Relaxed surfaces of PBH4F (P1)

Miller indices refer to the conventional cell with roughly a = 11.7 Å, b = 5.7 Å, c = 5.7 Å, alpha = 88.9°, beta = 69.2°, gamma = 111.5°. A slab's termination, or an adsorbate's site, needn't be the most stable one. Unless it was free, the lattice is the bulk crystal's, which may come from another functional.

A (1-10) slab (12 B, 12 F, 48 H and 12 P atoms), relaxed in r2SCAN+rVV10 with the first 49 atoms held:
84
Lattice="5.6167 0 0 -1.728 10.1818 0 0 0 32.28" pbc="T T F"
H 1.567 5.168 11.942
H 3.08 9.377 12.008
P 3.981 0.314 12.198
F 3.156 7.118 12.195
B 0.453 9.924 12.586
H 4.742 3.658 12.8
H 1.532 0.672 12.996
H 2.266 3.367 12.986
P 1.484 4.516 13.178
H 4.589 0.898 13.324
B -0.327 4.196 13.73
H 1.397 7.538 13.687
H -0.798 7.8 13.867
P 0.408 8.508 13.881
H -0.813 5.259 14.013
H 2.283 5.294 14.03
H 2.86 1.98 14.865
H 0.28 1.856 15.07
H 0.574 8.889 15.216
P -0.46 3.037 15.265
F 3.18 8.974 15.271
F 2.799 6.739 15.636
B 3.347 2.606 15.777
H 2.762 3.636 16.005
B 3.252 7.93 16.218
H 0.253 3.574 16.351
F -1.039 7.778 16.646
H 1.032 0.4 16.69
H 4.091 0.328 17.13
H 0.85 6.301 17.064
P 3.264 1.447 17.32
F 2.439 8.252 17.317
B 1.464 0.875 17.708
H 4.025 4.791 17.922
H 0.815 1.805 18.118
H 1.549 4.5 18.108
P 0.767 5.65 18.3
H 3.872 2.031 18.446
H 0.68 8.671 18.809
B 4.573 5.329 18.852
H -1.515 8.933 18.989
P -0.309 9.641 19.003
H 4.087 6.392 19.135
H 1.566 6.427 19.152
H 2.143 3.113 19.987
H -0.437 2.989 20.192
H -0.143 10.023 20.338
P 4.439 4.171 20.387
F 2.463 10.107 20.393
H 2.156 4.84 7.38
H -0.074 2.762 7.688
H 3.017 2.947 8.041
P 2.078 3.913 8.431
B 0.285 3.292 8.708
H -0.349 4.269 9.01
H 2.719 4.579 9.495
H 3.542 0.884 9.742
H 0.961 0.881 9.861
F 3.82 7.3 10.007
P 0.183 2.014 10.156
B 4.015 1.498 10.668
H 3.403 2.502 10.938
F 3.724 5.241 11.011
B 4.019 6.617 11.193
H 0.898 2.501 11.263
F -0.268 6.732 11.623
H 0.026 9.448 11.567
F 1.942 7.908 20.807
B 2.633 3.728 20.901
H 2.041 4.736 21.188
B 2.521 9.052 21.328
H -0.477 4.712 21.483
H 0.334 1.445 21.74
F 3.853 8.809 21.692
H 3.503 1.439 22.126
P 2.606 2.487 22.374
F 1.827 9.447 22.504
B 0.852 1.776 22.77
H 0.215 2.588 23.394
H -0.107 9.263 23.393
H 3.169 3.034 23.546
P 0.904 0.188 23.848
H 3.519 9.872 24.155
H 1.449 0.405 25.129
